Relaxed structures: I4/mmm Y2BiO2(001) on Pm-3m SrTiO3(100)

1 cell of Y2BiO2(001) on 1 of SrTiO3(100), with [100] along [010]; the film is strained by +1.2% and +1.2% in the plane and −0.6% along its normal. The learned potential PET-MAD placed the film on the substrate, for up to three pairs of terminations. DFT then relaxed up to 6 Å on each side of the interface, with the rest of the substrate held and the rest of the film rigid, and the same atoms of each slab alone.

The interface (2 Bi, 19 O, 5 Sr, 5 Ti and 4 Y atoms), relaxed in r2SCAN+rVV10:
35
Lattice="3.902 0 0 0 3.902 0 0 0 44.8" pbc="T T F"
O 1.948 1.948 7.016
Sr 0.004 0.002 7.224
Ti 1.952 1.952 8.916
O 3.901 1.949 8.962
O 1.95 3.9 8.961
O 1.95 1.949 10.928
Sr 0.002 0.001 10.97
O 1.951 0 12.862
O 0 1.951 12.862
Ti 1.951 1.951 12.862
Sr 0 0 14.813
O 1.951 1.951 14.813
O 1.951 0 16.765
O 0 1.951 16.765
Ti 1.951 1.951 16.765
Sr 0 0 18.715
O 1.951 1.951 18.715
Ti 1.952 1.951 20.609
O 0.002 1.95 20.736
O 1.954 3.901 20.736
Sr 0.001 0 22.51
O 1.955 1.95 22.722
Ti 1.957 1.949 24.512
O 0.007 1.949 24.844
O 1.959 3.9 24.844
Y 0.011 3.898 26.537
O 0.013 1.947 27.639
O 1.963 3.897 27.639
Y 1.963 1.947 28.76
Bi 0.012 3.895 30.972
Y 1.95 1.944 33.168
O 0.003 1.945 34.242
O 1.953 3.896 34.241
Y 3.901 3.896 35.336
Bi 1.954 1.944 37.794

The strained slab of I4/mmm Y2BiO2(001) alone (2 Bi, 4 O and 4 Y atoms), relaxed in r2SCAN+rVV10:
10
Lattice="3.902 0 0 0 3.902 0 0 0 25.6" pbc="T T F"
Y 0.015 3.893 7.341
O 0.015 1.942 8.253
O 1.966 3.893 8.253
Y 1.966 1.942 9.491
Bi 0.015 3.892 11.489
Y 1.954 1.942 13.686
O 0.006 1.942 14.759
O 1.956 3.893 14.758
Y 0.002 3.893 15.854
Bi 1.957 1.941 18.311

The interface (2 Bi, 19 O, 5 Sr, 5 Ti and 4 Y atoms), relaxed in r2SCAN+rVV10:
35
Lattice="3.902 0 0 0 3.902 0 0 0 44.8" pbc="T T F"
O 1.989 0.034 6.94
O 0.046 1.979 6.946
Ti 1.89 1.905 7.034
Sr 3.867 3.886 8.774
O 1.97 1.957 8.874
O 1.979 0.001 10.825
Ti 1.908 1.948 10.842
O 0.022 1.952 10.825
Sr 0 0 12.764
O 1.951 1.951 12.764
O 1.951 0 14.715
O 0 1.951 14.715
Ti 1.951 1.951 14.715
Sr 0 0 16.666
O 1.951 1.951 16.666
O 1.951 0 18.617
O 0 1.951 18.617
Ti 1.951 1.951 18.617
Sr 0 0 20.482
O 1.951 1.95 20.62
Ti 1.952 1.95 22.498
O 0.001 1.949 22.613
O 1.952 3.9 22.613
Sr 0.001 3.901 24.206
O 1.952 1.948 24.721
Y 1.954 1.947 26.913
O 0.003 1.946 27.805
O 1.954 3.897 27.805
Y 0.003 3.897 29.05
Bi 1.954 1.946 31.025
Y 3.892 3.897 33.221
O 3.894 1.946 34.294
O 1.944 3.898 34.294
Y 1.941 1.946 35.389
Bi 3.895 3.896 37.846
